Relaxed structures from a DFT study of these cases:
- (diisopropylamino)silane adsorbed on a full inhibitor layer of (dimethylamino)trimethylsilane (bound by SiMe3(NMe2) → SiC5H14N* + ½ H2; 1.9 per nm²) on bare Ru(0001)
- the reaction SiH3(NiPr2) → SiH2(NiPr2)* + H* (SiH3(NiPr2) = (diisopropylamino)silane) at a full inhibitor layer of (dimethylamino)trimethylsilane (bound by SiMe3(NMe2) → SiC5H14N* + ½ H2; 1.9 per nm²) on bare Ru(0001)
- the reaction SiH3(NiPr2) → SiH2(NiPr2)* + H* (SiH3(NiPr2) = (diisopropylamino)silane) at a full inhibitor layer of (dimethylamino)trimethylsilane (bound by SiMe3(NMe2) → SiC5H14N* + ½ H2; 1.9 per nm²), less one molecule per cell, on bare Ru(0001)

They can include metastable forms and reference structures, such as a clean host or a free molecule. Learned potentials proposed many of the starting structures, and made any amorphous part.

A slab (C15H42N3Ru100Si3), relaxed in r2SCAN+rVV10 with the first 50 atoms held:
163
Lattice="13.485 0 0 -6.7425 11.6784 0 0 0 25" pbc="T T F"
Ru 0 1.557 6
Ru 2.697 1.557 6
Ru 5.394 1.557 6
Ru 8.091 1.557 6
Ru 10.788 1.557 6
Ru -1.349 3.893 6
Ru 1.348 3.893 6
Ru 4.045 3.893 6
Ru 6.742 3.893 6
Ru 9.439 3.893 6
Ru -2.697 6.229 6
Ru 0 6.229 6
Ru 2.697 6.229 6
Ru 5.394 6.229 6
Ru 8.091 6.229 6
Ru -4.046 8.564 6
Ru -1.349 8.564 6
Ru 1.348 8.564 6
Ru 4.045 8.564 6
Ru 6.742 8.564 6
Ru -5.394 10.9 6
Ru -2.697 10.9 6
Ru 0 10.9 6
Ru 2.697 10.9 6
Ru 5.394 10.9 6
Ru 1.348 0.779 8.126
Ru 4.045 0.779 8.126
Ru 6.742 0.779 8.126
Ru 9.439 0.779 8.126
Ru 12.136 0.779 8.126
Ru 0 3.114 8.126
Ru 2.697 3.114 8.126
Ru 5.394 3.114 8.126
Ru 8.091 3.114 8.126
Ru 10.788 3.114 8.126
Ru -1.349 5.45 8.126
Ru 1.348 5.45 8.126
Ru 4.045 5.45 8.126
Ru 6.742 5.45 8.126
Ru 9.439 5.45 8.126
Ru -2.697 7.786 8.126
Ru 0 7.786 8.126
Ru 2.697 7.786 8.126
Ru 5.394 7.786 8.126
Ru 8.091 7.786 8.126
Ru -4.046 10.121 8.126
Ru -1.349 10.121 8.126
Ru 1.348 10.121 8.126
Ru 4.045 10.121 8.126
Ru 6.742 10.121 8.126
Ru 10.785 1.558 10.247
Ru 4.046 3.9 10.234
Ru 9.439 3.893 10.246
Ru -2.696 6.22 10.246
Ru -4.055 8.564 10.235
Ru 1.342 8.568 10.241
Ru 6.741 8.565 10.231
Ru -5.396 10.899 10.241
Ru -2.703 10.88 10.214
Ru -0.003 1.573 10.254
Ru 2.695 1.582 10.257
Ru 5.401 1.563 10.251
Ru 8.094 1.554 10.26
Ru -1.34 3.887 10.251
Ru 1.344 3.896 10.269
Ru 6.741 3.9 10.259
Ru 0.004 6.227 10.256
Ru 2.705 6.223 10.264
Ru 5.4 6.222 10.266
Ru 8.077 6.231 10.252
Ru -1.344 8.581 10.268
Ru 4.043 8.567 10.251
Ru -0.008 10.886 10.263
Ru 2.693 10.893 10.253
Ru 5.393 10.899 10.255
Ru 12.137 0.743 12.293
Ru 1.331 0.771 12.273
Ru 4.049 0.781 12.278
Ru 6.771 0.822 12.305
Ru 9.458 0.798 12.292
Ru 5.403 3.099 12.282
Ru 8.099 3.077 12.291
Ru 10.763 3.111 12.283
Ru 4.035 5.449 12.291
Ru 9.475 5.441 12.263
Ru -1.363 5.483 12.284
Ru 1.358 5.474 12.307
Ru -2.675 7.76 12.29
Ru -0.013 7.761 12.299
Ru 2.716 7.77 12.286
Ru 5.386 7.792 12.304
Ru 8.135 7.805 12.343
Ru -4.077 10.125 12.344
Ru 4.087 10.127 12.28
Ru 6.753 10.132 12.287
Ru -0.043 3.115 12.401
Ru 2.703 3.103 12.377
Ru 6.764 5.432 12.394
Ru 1.404 10.109 12.4
Ru -1.311 10.108 12.507
C -2.797 10.855 13.756
H 4.094 0.32 14.038
C 8.581 7.81 14.446
C 2.645 2.634 14.481
H 1.04 5.841 14.537
H 4.979 7.754 14.514
H 12.006 1.291 14.603
H 2.473 1.559 14.65
H 7.921 3.443 14.612
H 2.917 8.404 14.65
N 1.536 10.004 14.605
Si -0.285 10.307 14.642
N -0.25 3.016 14.713
N 6.916 5.313 14.691
H -3.928 7.364 14.696
H 11.184 3.515 14.802
H 5.582 3.696 14.837
H 8.989 4.857 14.795
H 1.207 7.93 14.774
H -4.871 8.85 14.802
H -3.068 10.496 14.758
H 8.944 0.321 14.859
H 0.243 0.953 14.902
H 3.632 2.837 14.912
H -1.208 4.908 14.866
H 4.805 5.289 14.885
H 3.471 10.763 14.943
H 6.67 1.149 14.96
C -0.575 1.638 15.135
C 8.026 4.43 15.096
C 1.937 8.678 15.074
C -1.344 3.876 15.203
C 5.676 4.72 15.221
C 2.432 10.992 15.217
Si 1.348 3.509 15.423
Si 7.232 6.975 15.368
C 5.617 7.906 15.403
C 1.428 5.368 15.456
H -0.942 8.031 15.505
H 5.808 8.981 15.47
C 6.338 0.289 15.555
H 2.464 5.698 15.571
H 5.3 0.48 15.839
C -0.934 9.048 15.905
H -0.789 1.595 16.212
H 8.026 4.268 16.183
H 2.032 8.659 16.17
H -1.964 9.298 16.173
H -1.402 3.855 16.302
H 5.691 4.673 16.321
H 0.841 5.78 16.284
H 5.01 7.606 16.264
H 2.344 10.968 16.313
H 6.934 0.263 16.472
H -0.342 9.064 16.826
C 1.357 2.964 17.228
C 7.73 6.746 17.172
H 1.423 1.88 17.338
H 8.733 6.328 17.278
H 7.744 7.735 17.64
H 2.243 3.393 17.707
H 7.037 6.127 17.748
H 0.488 3.314 17.793

A slab (C21H59N4Ru100Si4), relaxed in r2SCAN+rVV10 with the first 50 atoms held:
188
Lattice="13.485 0 0 -6.7425 11.6784 0 0 0 30" pbc="T T F"
Ru 0 1.557 6
Ru 2.697 1.557 6
Ru 5.394 1.557 6
Ru 8.091 1.557 6
Ru 10.788 1.557 6
Ru -1.349 3.893 6
Ru 1.348 3.893 6
Ru 4.045 3.893 6
Ru 6.742 3.893 6
Ru 9.439 3.893 6
Ru -2.697 6.229 6
Ru 0 6.229 6
Ru 2.697 6.229 6
Ru 5.394 6.229 6
Ru 8.091 6.229 6
Ru -4.046 8.564 6
Ru -1.349 8.564 6
Ru 1.348 8.564 6
Ru 4.045 8.564 6
Ru 6.742 8.564 6
Ru -5.394 10.9 6
Ru -2.697 10.9 6
Ru 0 10.9 6
Ru 2.697 10.9 6
Ru 5.394 10.9 6
Ru 1.348 0.779 8.126
Ru 4.045 0.779 8.126
Ru 6.742 0.779 8.126
Ru 9.439 0.779 8.126
Ru 12.136 0.779 8.126
Ru 0 3.114 8.126
Ru 2.697 3.114 8.126
Ru 5.394 3.114 8.126
Ru 8.091 3.114 8.126
Ru 10.788 3.114 8.126
Ru -1.349 5.45 8.126
Ru 1.348 5.45 8.126
Ru 4.045 5.45 8.126
Ru 6.742 5.45 8.126
Ru 9.439 5.45 8.126
Ru -2.697 7.786 8.126
Ru 0 7.786 8.126
Ru 2.697 7.786 8.126
Ru 5.394 7.786 8.126
Ru 8.091 7.786 8.126
Ru -4.046 10.121 8.126
Ru -1.349 10.121 8.126
Ru 1.348 10.121 8.126
Ru 4.045 10.121 8.126
Ru 6.742 10.121 8.126
Ru 5.4 1.552 10.244
Ru 10.782 1.56 10.25
Ru 4.047 3.901 10.213
Ru 6.746 3.893 10.243
Ru 2.704 6.225 10.245
Ru -4.057 8.561 10.233
Ru 1.341 8.574 10.237
Ru 6.739 8.556 10.213
Ru -5.398 10.916 10.248
Ru -2.705 10.884 10.197
Ru 5.388 10.892 10.238
Ru 8.091 1.542 10.258
Ru -0.005 1.581 10.288
Ru 2.7 1.586 10.26
Ru -1.35 3.886 10.252
Ru 1.343 3.901 10.262
Ru 9.449 3.899 10.26
Ru -2.694 6.225 10.25
Ru 0.006 6.236 10.251
Ru 5.409 6.222 10.266
Ru 8.079 6.225 10.254
Ru -1.347 8.58 10.252
Ru 4.062 8.572 10.254
Ru -0.008 10.888 10.259
Ru 2.711 10.887 10.267
Ru 1.375 0.827 12.309
Ru 4.052 0.762 12.283
Ru 6.756 0.801 12.285
Ru 9.437 0.791 12.287
Ru 5.376 3.083 12.256
Ru 8.099 3.06 12.288
Ru 10.764 3.102 12.29
Ru 4.039 5.443 12.268
Ru -1.349 5.488 12.289
Ru 1.386 5.507 12.271
Ru 9.454 5.481 12.301
Ru 5.416 7.739 12.312
Ru -2.655 7.795 12.273
Ru 0.011 7.784 12.282
Ru 2.696 7.769 12.291
Ru -4.043 10.131 12.327
Ru 6.822 10.093 12.343
Ru 12.13 0.827 12.387
Ru 2.687 3.121 12.359
Ru -0.039 3.2 12.377
Ru 6.728 5.361 12.375
Ru 8.121 7.715 12.377
Ru 1.364 10.118 12.406
Ru 4.081 10.118 12.435
Ru -1.337 10.117 12.51
H 4 8.59 13.352
H 8.057 9.341 13.387
C -2.826 10.827 13.785
H 4.014 0.299 14.052
H 12.055 0.957 14.054
H 9.474 5.895 14.237
C 8.865 6.867 14.221
Si 5.679 10.912 14.158
H 1.568 1.634 14.388
C 2.289 2.495 14.364
H 7.578 2.822 14.357
H -1.806 5.158 14.409
H -0.184 5.93 14.553
H 2.354 5.995 14.628
H 5.224 7.106 14.65
H 5.329 3.386 14.716
N 6.886 4.808 14.667
H -3.917 7.569 14.697
N 1.298 10.073 14.659
Si -0.527 10.268 14.709
H 8.501 0.45 14.822
H 3.214 2.112 14.811
H 8.861 4.005 14.781
H 1.19 7.982 14.832
H -3.103 10.475 14.783
N -0.226 3.832 14.859
H 4.793 5.062 14.854
H 11.411 2.836 15.042
C 7.828 3.719 14.97
C -0.836 5.154 14.96
H 2.809 8.648 15.042
H 3.117 11.015 15.003
H 6.235 1.089 15.194
C 5.572 4.366 15.156
C 2.065 11.169 15.249
Si 7.46 6.372 15.345
C 1.751 8.813 15.259
Si 1.474 3.744 15.449
H 6.038 8.445 15.432
C 5.895 7.37 15.479
H -1.005 7.92 15.525
H 7.735 9.738 15.482
H -0.673 1.907 15.596
C -1.111 2.903 15.567
C 2.185 5.465 15.573
C 5.986 0.175 15.741
H 1.796 0.4 15.749
C -1.156 8.93 15.906
N 6.071 10.892 15.877
H 7.73 3.39 16.014
H -1.092 5.421 15.998
H 4.945 0.264 16.06
H 3.148 5.395 16.085
H -2.233 9.058 16.051
H 1.535 6.075 16.207
H 11.085 0.232 16.3
H 5.57 4.25 16.252
H 1.608 8.825 16.349
C 7.373 10.334 16.328
H 1.943 11.2 16.34
H 5.365 7.132 16.409
H 6.599 0.138 16.646
H -1.294 3.247 16.595
C -5.05 11.4 16.591
H 3.981 9.42 16.691
H -4.082 10.918 16.758
H -0.684 9.009 16.89
C 5.055 11.303 16.87
H 8.997 5.314 16.999
C 8.138 5.988 17.059
C 1.468 3.254 17.267
H 1.463 0.298 17.487
H 1.077 2.262 17.472
H 6.651 8.594 17.482
C 4.275 10.125 17.466
H 2.5 3.275 17.631
H 8.477 6.895 17.56
C 7.345 9.424 17.56
H -0.641 1.379 17.651
H 7.387 5.521 17.705
H -5.135 9.016 17.685
H 0.902 3.976 17.864
C 12.286 0.522 18.009
H 3.373 10.489 17.964
H 4.864 9.592 18.21
H 7.121 9.979 18.47
H 11.413 0.895 18.551
H 6.161 11.663 18.728

A slab (C16H45N3Ru100Si3), relaxed in r2SCAN+rVV10 with the first 50 atoms held:
167
Lattice="13.485 0 0 -6.7425 11.6784 0 0 0 25" pbc="T T F"
Ru 0 1.557 6
Ru 2.697 1.557 6
Ru 5.394 1.557 6
Ru 8.091 1.557 6
Ru 10.788 1.557 6
Ru -1.349 3.893 6
Ru 1.348 3.893 6
Ru 4.045 3.893 6
Ru 6.742 3.893 6
Ru 9.439 3.893 6
Ru -2.697 6.229 6
Ru 0 6.229 6
Ru 2.697 6.229 6
Ru 5.394 6.229 6
Ru 8.091 6.229 6
Ru -4.046 8.564 6
Ru -1.349 8.564 6
Ru 1.348 8.564 6
Ru 4.045 8.564 6
Ru 6.742 8.564 6
Ru -5.394 10.9 6
Ru -2.697 10.9 6
Ru 0 10.9 6
Ru 2.697 10.9 6
Ru 5.394 10.9 6
Ru 1.348 0.779 8.126
Ru 4.045 0.779 8.126
Ru 6.742 0.779 8.126
Ru 9.439 0.779 8.126
Ru 12.136 0.779 8.126
Ru 0 3.114 8.126
Ru 2.697 3.114 8.126
Ru 5.394 3.114 8.126
Ru 8.091 3.114 8.126
Ru 10.788 3.114 8.126
Ru -1.349 5.45 8.126
Ru 1.348 5.45 8.126
Ru 4.045 5.45 8.126
Ru 6.742 5.45 8.126
Ru 9.439 5.45 8.126
Ru -2.697 7.786 8.126
Ru 0 7.786 8.126
Ru 2.697 7.786 8.126
Ru 5.394 7.786 8.126
Ru 8.091 7.786 8.126
Ru -4.046 10.121 8.126
Ru -1.349 10.121 8.126
Ru 1.348 10.121 8.126
Ru 4.045 10.121 8.126
Ru 6.742 10.121 8.126
Ru 2.696 1.564 10.247
Ru 8.088 1.559 10.24
Ru 6.75 3.886 10.219
Ru -0.001 6.224 10.247
Ru 5.381 6.229 10.232
Ru 8.104 6.232 10.236
Ru -1.348 8.558 10.221
Ru 6.741 8.564 10.249
Ru 5.391 10.899 10.247
Ru 0.008 1.565 10.254
Ru 5.402 1.567 10.253
Ru 10.783 1.552 10.251
Ru -1.332 3.894 10.258
Ru 1.339 3.889 10.271
Ru 4.056 3.899 10.264
Ru 9.431 3.897 10.257
Ru -2.695 6.228 10.258
Ru 2.692 6.225 10.263
Ru -4.044 8.57 10.261
Ru 1.344 8.57 10.259
Ru 4.044 8.573 10.251
Ru -5.392 10.917 10.254
Ru -2.696 10.89 10.251
Ru 0.01 10.882 10.257
Ru 2.69 10.885 10.259
Ru 6.724 0.748 12.293
Ru 1.338 0.751 12.338
Ru 4.052 0.754 12.289
Ru 9.47 0.767 12.303
Ru 12.107 0.758 12.272
Ru 2.698 3.133 12.311
Ru 10.785 3.131 12.294
Ru -1.369 5.473 12.291
Ru 1.359 5.475 12.293
Ru 4 5.483 12.295
Ru 9.473 5.487 12.304
Ru -2.703 7.78 12.296
Ru -0.016 7.76 12.281
Ru 2.711 7.764 12.292
Ru 5.366 7.813 12.298
Ru 8.117 7.811 12.292
Ru -4.066 10.089 12.296
Ru 4.073 10.124 12.296
Ru 6.746 10.093 12.297
Ru -1.354 10.154 12.328
Ru -0.015 3.109 12.403
Ru 5.352 3.111 12.395
Ru 8.153 3.084 12.396
Ru 6.735 5.556 12.351
Ru 1.371 10.086 12.409
H 9.376 2.331 13.439
H 6.53 5.898 13.944
H 5.247 3.108 14.072
Si 6.816 4.027 14.073
C -1.182 11.422 14.068
H 6.356 0.56 14.21
C 1.17 0.338 14.429
H 4.648 0.206 14.504
H 2.963 3.491 14.534
N -0.148 3.063 14.705
H 11.226 3.229 14.69
H -0.966 7.733 14.694
N 1.309 10.013 14.735
H -6.451 11.402 14.685
H 11.832 1.563 14.84
H -4.696 11.454 14.791
H 0.966 4.862 14.901
H -0.795 5.063 14.894
H 1.375 7.891 14.883
H 2.949 8.697 14.933
H 3.142 11.044 14.9
H 8.46 0.41 14.964
H 8.52 6.43 15.021
C -1.479 2.6 15.145
C 0.026 4.427 15.248
Si -0.437 10.154 15.234
C 1.906 8.764 15.263
C 2.119 11.124 15.283
Si 1.12 1.928 15.359
C 2.726 2.87 15.416
H -2.315 8.593 15.399
H 3.562 2.179 15.543
C -1.228 8.476 15.456
H 5.99 6.825 15.634
N 6.952 4.153 15.778
H 6.645 2.117 15.856
H 9.441 5.248 15.955
C 8.645 5.994 16.016
H 9.056 2.476 16.151
H 11.905 2.677 16.236
H 2.726 3.563 16.264
H 0.008 4.42 16.348
H -0.976 8.073 16.443
H 1.89 8.756 16.363
H 2.146 11.086 16.38
C 7.347 5.368 16.525
C 6.974 2.903 16.551
C 6.215 6.391 16.61
H 8.967 6.794 16.688
H 6.671 0.205 17.025
C 8.388 2.548 17.012
H 5.304 5.925 16.992
C -0.475 10.874 16.971
C 0.672 1.586 17.158
H -0.196 0.931 17.256
H 4.978 3.158 17.346
H 6.498 7.208 17.279
H -1.516 10.915 17.305
H 8.398 1.595 17.547
H 7.542 5.03 17.547
H 1.519 1.068 17.619
H 0.489 2.49 17.746
C 5.98 2.931 17.711
H 8.784 3.307 17.691
H 0.069 10.249 17.686
H 5.956 1.966 18.221
H 6.254 3.685 18.452

A slab (C16H45N3Ru100Si3), relaxed in r2SCAN+rVV10 with the first 50 atoms held:
167
Lattice="13.485 0 0 -6.7425 11.6784 0 0 0 25" pbc="T T F"
Ru 0 1.557 6
Ru 2.697 1.557 6
Ru 5.394 1.557 6
Ru 8.091 1.557 6
Ru 10.788 1.557 6
Ru -1.349 3.893 6
Ru 1.348 3.893 6
Ru 4.045 3.893 6
Ru 6.742 3.893 6
Ru 9.439 3.893 6
Ru -2.697 6.229 6
Ru 0 6.229 6
Ru 2.697 6.229 6
Ru 5.394 6.229 6
Ru 8.091 6.229 6
Ru -4.046 8.564 6
Ru -1.349 8.564 6
Ru 1.348 8.564 6
Ru 4.045 8.564 6
Ru 6.742 8.564 6
Ru -5.394 10.9 6
Ru -2.697 10.9 6
Ru 0 10.9 6
Ru 2.697 10.9 6
Ru 5.394 10.9 6
Ru 1.348 0.779 8.126
Ru 4.045 0.779 8.126
Ru 6.742 0.779 8.126
Ru 9.439 0.779 8.126
Ru 12.136 0.779 8.126
Ru 0 3.114 8.126
Ru 2.697 3.114 8.126
Ru 5.394 3.114 8.126
Ru 8.091 3.114 8.126
Ru 10.788 3.114 8.126
Ru -1.349 5.45 8.126
Ru 1.348 5.45 8.126
Ru 4.045 5.45 8.126
Ru 6.742 5.45 8.126
Ru 9.439 5.45 8.126
Ru -2.697 7.786 8.126
Ru 0 7.786 8.126
Ru 2.697 7.786 8.126
Ru 5.394 7.786 8.126
Ru 8.091 7.786 8.126
Ru -4.046 10.121 8.126
Ru -1.349 10.121 8.126
Ru 1.348 10.121 8.126
Ru 4.045 10.121 8.126
Ru 6.742 10.121 8.126
Ru 0.007 1.566 10.25
Ru 2.699 1.565 10.244
Ru 8.082 1.558 10.246
Ru 10.78 1.557 10.245
Ru 6.74 3.907 10.222
Ru 5.386 6.223 10.236
Ru 8.091 6.223 10.237
Ru -4.041 8.568 10.245
Ru -1.347 8.557 10.229
Ru 4.034 8.572 10.24
Ru 5.389 10.895 10.249
Ru 5.402 1.564 10.251
Ru -1.334 3.892 10.263
Ru 1.34 3.888 10.271
Ru 4.047 3.904 10.262
Ru 9.442 3.899 10.253
Ru -2.696 6.228 10.256
Ru 0.001 6.222 10.251
Ru 2.689 6.229 10.261
Ru 1.347 8.571 10.265
Ru 6.738 8.564 10.258
Ru -5.395 10.914 10.252
Ru -2.688 10.888 10.253
Ru 0.004 10.881 10.267
Ru 2.694 10.888 10.263
Ru 1.329 0.745 12.328
Ru 4.04 0.754 12.28
Ru 6.752 0.769 12.269
Ru 9.471 0.764 12.286
Ru 12.101 0.761 12.264
Ru 2.692 3.128 12.309
Ru 10.796 3.126 12.283
Ru -1.367 5.469 12.286
Ru 1.367 5.47 12.295
Ru 4.005 5.473 12.303
Ru 9.48 5.481 12.302
Ru -2.714 7.767 12.289
Ru -0.009 7.766 12.3
Ru 2.714 7.754 12.294
Ru 5.369 7.801 12.319
Ru 8.117 7.797 12.312
Ru -4.065 10.098 12.285
Ru -1.378 10.141 12.335
Ru 4.075 10.115 12.292
Ru 6.748 10.103 12.301
Ru -0.02 3.104 12.402
Ru 5.338 3.081 12.411
Ru 8.174 3.076 12.394
Ru 6.738 5.535 12.36
Ru 1.361 10.128 12.402
H 6.75 6.993 13.427
H 8.323 2.896 14.039
H 5.31 2.806 14.056
Si 6.787 3.945 14.059
C 1.05 0.255 14.392
C -1.59 10.745 14.375
H 0.019 7.442 14.546
H 5.235 0.151 14.586
H 9.403 0.256 14.628
H 11.153 3.185 14.588
H 2.865 3.383 14.553
H 6.896 11.331 14.623
N -0.217 3.012 14.686
N 1.376 10.247 14.693
H 11.756 1.518 14.788
H -2.557 10.418 14.786
H -4.833 11.362 14.777
H 7.681 0.646 14.863
H 0.913 4.795 14.933
H -0.844 5.016 14.887
H 2.237 8.316 14.907
H 3.393 9.654 14.92
H 9.43 4.921 15.032
C 11.921 2.561 15.079
C 1.727 11.613 15.124
Si 1.012 1.837 15.342
C -0.039 4.366 15.253
C 2.399 9.339 15.257
Si -0.284 9.845 15.325
C 2.636 2.739 15.42
H -1.512 7.707 15.377
C -0.454 7.987 15.383
H 3.462 2.029 15.511
H 4.761 4.453 15.612
H 5.748 6.694 15.716
N 6.799 4.171 15.758
H 8.563 6.272 15.759
H 9.055 2.526 15.993
C 9.023 5.306 15.974
H 11.773 2.66 16.163
H 1.894 11.652 16.209
H 2.656 3.398 16.293
H 0.005 7.593 16.296
H -0.084 4.344 16.352
C 5.538 4.64 16.363
H 2.38 9.358 16.356
C 8.013 4.333 16.579
C 5.54 6.143 16.636
H 9.864 5.459 16.658
C 8.658 2.987 16.901
H 4.563 6.458 17.011
C 0.527 1.488 17.129
C -0.334 10.42 17.12
H -0.356 0.851 17.208
H -0.366 11.509 17.205
H 7.928 2.305 17.34
H 5.127 2.765 17.366
H 6.287 6.418 17.385
H 7.68 4.766 17.526
H 1.355 0.951 17.601
H 9.486 3.114 17.604
C 5.185 3.828 17.606
H -1.25 10.032 17.574
H 0.352 2.392 17.719
H 0.504 10.054 17.72
H 4.221 4.146 18.01
H 5.928 3.961 18.396

A slab (C16H45N3Ru100Si3), relaxed in r2SCAN+rVV10 with the first 50 atoms held:
167
Lattice="13.485 0 0 -6.7425 11.6784 0 0 0 25" pbc="T T F"
Ru 0 1.557 6
Ru 2.697 1.557 6
Ru 5.394 1.557 6
Ru 8.091 1.557 6
Ru 10.788 1.557 6
Ru -1.349 3.893 6
Ru 1.348 3.893 6
Ru 4.045 3.893 6
Ru 6.742 3.893 6
Ru 9.439 3.893 6
Ru -2.697 6.229 6
Ru 0 6.229 6
Ru 2.697 6.229 6
Ru 5.394 6.229 6
Ru 8.091 6.229 6
Ru -4.046 8.564 6
Ru -1.349 8.564 6
Ru 1.348 8.564 6
Ru 4.045 8.564 6
Ru 6.742 8.564 6
Ru -5.394 10.9 6
Ru -2.697 10.9 6
Ru 0 10.9 6
Ru 2.697 10.9 6
Ru 5.394 10.9 6
Ru 1.348 0.779 8.126
Ru 4.045 0.779 8.126
Ru 6.742 0.779 8.126
Ru 9.439 0.779 8.126
Ru 12.136 0.779 8.126
Ru 0 3.114 8.126
Ru 2.697 3.114 8.126
Ru 5.394 3.114 8.126
Ru 8.091 3.114 8.126
Ru 10.788 3.114 8.126
Ru -1.349 5.45 8.126
Ru 1.348 5.45 8.126
Ru 4.045 5.45 8.126
Ru 6.742 5.45 8.126
Ru 9.439 5.45 8.126
Ru -2.697 7.786 8.126
Ru 0 7.786 8.126
Ru 2.697 7.786 8.126
Ru 5.394 7.786 8.126
Ru 8.091 7.786 8.126
Ru -4.046 10.121 8.126
Ru -1.349 10.121 8.126
Ru 1.348 10.121 8.126
Ru 4.045 10.121 8.126
Ru 6.742 10.121 8.126
Ru 2.692 1.562 10.246
Ru 10.778 1.561 10.249
Ru 4.048 3.887 10.244
Ru 5.403 6.229 10.244
Ru -1.347 8.558 10.223
Ru 4.039 8.566 10.237
Ru 6.749 8.562 10.245
Ru -2.694 10.886 10.25
Ru 0.007 10.887 10.249
Ru 5.384 10.894 10.236
Ru 0.005 1.569 10.253
Ru 5.397 1.565 10.255
Ru 8.095 1.554 10.25
Ru -1.342 3.886 10.254
Ru 1.352 3.887 10.251
Ru 6.739 3.904 10.254
Ru 9.441 3.894 10.257
Ru -2.695 6.226 10.254
Ru -0.004 6.222 10.252
Ru 2.695 6.236 10.252
Ru 8.08 6.228 10.265
Ru -4.044 8.563 10.252
Ru 1.339 8.573 10.261
Ru -5.381 10.913 10.257
Ru 2.684 10.901 10.255
Ru 1.293 0.769 12.34
Ru 4.036 0.765 12.301
Ru 6.725 0.786 12.298
Ru 9.45 0.793 12.293
Ru 12.13 0.764 12.298
Ru 2.708 3.084 12.29
Ru 5.383 3.1 12.29
Ru 8.118 3.092 12.292
Ru 10.763 3.11 12.291
Ru -1.352 5.477 12.286
Ru 1.324 5.474 12.284
Ru 9.466 5.455 12.305
Ru -2.699 7.794 12.29
Ru -0.014 7.762 12.285
Ru 2.671 7.777 12.286
Ru 8.132 7.801 12.294
Ru -4.043 10.077 12.303
Ru 4.03 10.115 12.291
Ru 6.787 10.119 12.319
Ru -1.353 10.157 12.334
Ru 0.011 3.151 12.406
Ru 3.984 5.401 12.393
Ru 6.788 5.409 12.397
Ru 5.399 7.818 12.381
Ru 1.376 10.093 12.406
H 5.382 9.255 13.418
C -1.17 11.48 14.047
C 0.059 0.285 14.062
H 3.88 5.133 14.054
H 12.403 0.483 14.168
H 6.353 0.646 14.179
Si 5.104 6.426 14.209
H 4.657 0.257 14.481
H 5.686 3.589 14.509
H 9.206 5.164 14.455
H 6.896 10.949 14.507
N 0.007 3.175 14.737
N 6.557 5.445 14.731
N 1.326 10.083 14.742
H 8.159 3.211 14.807
H -1.702 4.41 14.813
H 7.565 7.225 14.8
H -1.051 7.876 14.804
H 8.555 0.472 14.888
H 11.426 2.676 14.864
H 1.891 4.142 14.934
H 0.49 5.224 14.888
H 1.336 7.965 14.919
H 2.933 8.729 14.935
H 3.195 11.049 14.866
H 3.054 2.08 14.953
C -1.367 3.448 15.216
C 2.177 11.184 15.247
Si 0.616 1.557 15.303
C 6.236 4.111 15.321
C 0.861 4.263 15.267
C 9.025 5.789 15.348
H -3.769 6.634 15.31
C 1.898 8.828 15.279
Si -0.407 10.28 15.262
C 7.588 6.303 15.404
H 4.495 6.92 15.491
C 7.442 3.246 15.638
C -1.231 8.634 15.573
H -2.313 8.805 15.585
C 2.431 1.624 15.726
H 7.093 2.226 15.811
H 2.772 0.591 15.851
H 9.288 5.169 16.208
H -1.402 3.493 16.313
H 4.359 4.68 16.29
H 2.207 11.189 16.345
H 0.83 4.287 16.367
H 1.899 8.834 16.379
H 7.963 3.577 16.538
C 5.276 4.132 16.513
H -0.934 8.238 16.549
H 2.586 2.149 16.673
H 4.999 3.101 16.747
H 12.167 1.014 16.818
C 7.254 6.705 16.841
C -0.242 1.163 16.932
H 6.232 7.071 16.938
H 6.726 0.435 16.964
C -0.411 11.096 16.96
H 7.935 7.504 17.144
H 0.178 0.231 17.322
H -1.447 11.145 17.309
H 5.727 4.57 17.404
H 7.399 5.875 17.535
H -0.082 1.933 17.692
H 0.149 10.514 17.698
